Relaxed structures: P63/m Nb3Se4(10-10) on Im-3m Na(110)

2 cells of Nb3Se4(10-10) on 6 of Na(110), with [0001] along [1-1-1]; the film is strained by +4.4% and +1.8% in the plane and −2.2% along its normal. The learned potential PET-MAD placed the film on the substrate, for up to three pairs of terminations. DFT then relaxed up to 6 Å on each side of the interface, with the rest of the substrate held and the rest of the film rigid, and the same atoms of each slab alone.

The interface (24 Na, 24 Nb and 32 Se atoms), relaxed in r2SCAN+rVV10:
80
Lattice="-7.2458 0 0 0 -10.2471 0 0 0 40.32" pbc="T T F"
Na -6.037 -8.541 7.08
Na -2.414 -8.541 7.08
Na -7.245 -5.125 7.08
Na -3.622 -5.125 7.08
Na -4.829 -1.709 7.08
Na -1.206 -1.709 7.08
Na -4.83 -6.837 10.035
Na -1.207 -6.837 10.035
Na -6.037 -3.421 10.035
Na -2.414 -3.421 10.035
Na -7.245 -0.005 10.035
Na -3.622 -0.005 10.035
Na -7.149 -5.103 12.905
Na -3.526 -5.111 12.9
Na -6.089 -8.576 13.044
Na -2.467 -8.579 13.045
Na -4.899 -1.751 12.966
Na -1.277 -1.745 12.962
Na -4.437 -6.728 15.844
Na -0.814 -6.733 15.842
Na -6.067 -3.609 16.075
Na -2.446 -3.61 16.072
Na -4.172 -0.009 16.086
Na -0.55 -0.012 16.085
Se -6.036 -1.406 17.877
Se -2.413 -1.408 17.875
Se -4.246 -4.599 18.196
Se -0.623 -4.599 18.196
Se -4.247 -8.341 18.315
Se -0.624 -8.341 18.315
Nb -6.061 -6.523 18.882
Nb -2.439 -6.523 18.882
Nb -4.229 -0.838 19.659
Nb -0.609 -0.838 19.659
Nb -6.05 -3.158 19.809
Nb -2.426 -3.158 19.809
Nb -4.243 -7.534 20.841
Nb -0.619 -7.534 20.842
Se -6.047 -9.673 21.134
Se -2.424 -9.673 21.135
Se -6.052 -5.664 21.267
Se -2.429 -5.665 21.268
Se -4.239 -2.545 21.576
Se -0.616 -2.545 21.576
Nb -4.236 -0.169 23.063
Nb -0.613 -0.169 23.063
Se -4.236 -7.855 23.518
Se -0.613 -7.855 23.518
Se -6.048 -1.39 24.478
Se -2.425 -1.39 24.478
Nb -6.047 -9.077 24.932
Nb -2.424 -9.077 24.932
Se -6.046 -6.674 26.389
Se -2.424 -6.674 26.389
Se -4.237 -9.76 26.868
Se -0.614 -9.76 26.868
Se -4.236 -3.456 26.874
Se -0.614 -3.456 26.874
Nb -6.048 -1.596 27.224
Nb -2.425 -1.596 27.224
Nb -4.235 -6.03 28.142
Nb -0.612 -6.03 28.142
Nb -6.045 -8.319 28.382
Nb -2.422 -8.319 28.382
Nb -4.236 -2.511 29.278
Nb -0.614 -2.511 29.278
Se -6.044 -4.597 29.646
Se -2.421 -4.597 29.646
Se -6.047 -0.656 29.627
Se -2.424 -0.656 29.627
Se -4.234 -7.677 30.137
Se -0.611 -7.677 30.137
Nb -4.23 -5.296 31.604
Nb -0.607 -5.296 31.604
Se -4.235 -2.662 32.066
Se -0.612 -2.662 32.066
Se -6.043 -6.52 33.094
Se -2.421 -6.52 33.094
Nb -6.044 -4.063 33.261
Nb -2.421 -4.063 33.261

The strained slab of P63/m Nb3Se4(10-10) alone (24 Nb and 32 Se atoms), relaxed in r2SCAN+rVV10:
56
Lattice="-7.2458 0 0 0 -10.2471 0 0 0 28.8" pbc="T T F"
Se -6.045 -1.441 6.784
Se -2.422 -1.441 6.784
Se -4.233 -4.603 7.053
Se -0.611 -4.603 7.053
Se -4.234 -8.298 7.167
Se -0.611 -8.298 7.167
Nb -6.045 -6.481 7.718
Nb -2.422 -6.481 7.718
Nb -4.233 -0.746 8.483
Nb -0.61 -0.746 8.483
Nb -6.045 -3.215 8.636
Nb -2.423 -3.215 8.636
Nb -4.233 -7.547 9.686
Nb -0.61 -7.547 9.686
Se -6.045 -9.652 9.973
Se -2.422 -9.652 9.973
Se -6.045 -5.685 10.128
Se -2.422 -5.685 10.128
Se -4.234 -2.511 10.354
Se -0.611 -2.511 10.354
Nb -4.234 -0.165 11.895
Nb -0.611 -0.165 11.895
Se -4.234 -7.851 12.35
Se -0.611 -7.851 12.35
Se -6.046 -1.386 13.31
Se -2.423 -1.386 13.31
Nb -6.045 -9.073 13.764
Nb -2.422 -9.073 13.764
Se -6.045 -6.669 15.221
Se -2.422 -6.669 15.221
Se -4.235 -9.756 15.7
Se -0.612 -9.756 15.7
Se -4.235 -3.452 15.706
Se -0.612 -3.452 15.706
Nb -6.046 -1.591 16.056
Nb -2.423 -1.591 16.056
Nb -4.233 -6.026 16.974
Nb -0.61 -6.026 16.974
Nb -6.043 -8.315 17.214
Nb -2.42 -8.315 17.214
Nb -4.235 -2.507 18.11
Nb -0.612 -2.507 18.11
Se -6.043 -4.593 18.478
Se -2.42 -4.593 18.478
Se -6.046 -0.652 18.459
Se -2.423 -0.652 18.459
Se -4.232 -7.673 18.969
Se -0.609 -7.673 18.969
Nb -4.229 -5.292 20.436
Nb -0.606 -5.292 20.436
Se -4.234 -2.658 20.898
Se -0.611 -2.658 20.898
Se -6.042 -6.516 21.926
Se -2.419 -6.516 21.926
Nb -6.042 -4.059 22.093
Nb -2.419 -4.059 22.093
